Relaxed crystal structures

Rb2HfI4Br2 (I4/mmm), relaxed in r2SCAN:
{"group": "I4/mmm", "cell": {"a": 8.273, "c": 10.781}, "sites": [["Rb", "4d", 0, 0.5, 0.25], ["Hf", "2a", 0, 0, 0], ["I", "8h", 0.2451, 0.2451, 0], ["Br", "4e", 0, 0, 0.2394]]}

RbTlBr4 (I41/a), relaxed in r2SCAN:
{"group": "I4_1/a", "origin": 2, "cell": {"a": 7.484, "c": 16.753}, "sites": [["Tl", "4a", 0, 0.25, 0.125], ["Rb", "4b", 0, 0.25, 0.625], ["Br", "16f", 0.1601, 0.0071, 0.2105]]}

RbTlI2Br2 (I4mm), relaxed in r2SCAN:
{"group": "I4mm", "cell": {"a": 4.68, "c": 23.393}, "sites": [["I", "2a", 0, 0, 0.0588], ["I", "2a", 0, 0, 0.9394], ["Br", "2a", 0, 0, 0.1897], ["Br", "2a", 0, 0, 0.7994], ["Rb", "2a", 0, 0, 0.3402], ["Tl", "2a", 0, 0, 0.6649]]}

RbTlI4 (I4mm), relaxed in r2SCAN:
{"group": "I4mm", "cell": {"a": 4.863, "c": 24.351}, "sites": [["I", "2a", 0, 0, 0.0584], ["I", "2a", 0, 0, 0.9413], ["I", "2a", 0, 0, 0.188], ["I", "2a", 0, 0, 0.7981], ["Rb", "2a", 0, 0, 0.3549], ["Tl", "2a", 0, 0, 0.6594]]}

RbTlI3Br (I4mm), relaxed in r2SCAN:
{"group": "I4mm", "cell": {"a": 4.797, "c": 23.794}, "sites": [["I", "2a", 0, 0, 0.0604], ["I", "2a", 0, 0, 0.9419], ["I", "2a", 0, 0, 0.1947], ["Br", "2a", 0, 0, 0.8036], ["Rb", "2a", 0, 0, 0.3496], ["Tl", "2a", 0, 0, 0.6682]]}

RbTlI3Br (I4mm), relaxed in r2SCAN:
{"group": "I4mm", "cell": {"a": 4.752, "c": 24.066}, "sites": [["I", "2a", 0, 0, 0.0588], ["I", "2a", 0, 0, 0.9412], ["Br", "2a", 0, 0, 0.1828], ["I", "2a", 0, 0, 0.7957], ["Rb", "2a", 0, 0, 0.3527], ["Tl", "2a", 0, 0, 0.6585]]}

Rb2Tl2I5Br3 (P4mm), relaxed in r2SCAN:
{"group": "P4mm", "cell": {"a": 4.718, "c": 23.707}, "sites": [["I", "1a", 0, 0, 0.0597], ["I", "1a", 0, 0, 0.9409], ["Br", "1a", 0, 0, 0.1878], ["I", "1a", 0, 0, 0.7951], ["Tl", "1a", 0, 0, 0.6543], ["Rb", "1a", 0, 0, 0.3373], ["Tl", "1b", 0.5, 0.5, 0.165], ["Br", "1b", 0.5, 0.5, 0.296], ["I", "1b", 0.5, 0.5, 0.4359], ["I", "1b", 0.5, 0.5, 0.5543], ["Br", "1b", 0.5, 0.5, 0.6812], ["Rb", "1b", 0.5, 0.5, 0.8521]]}
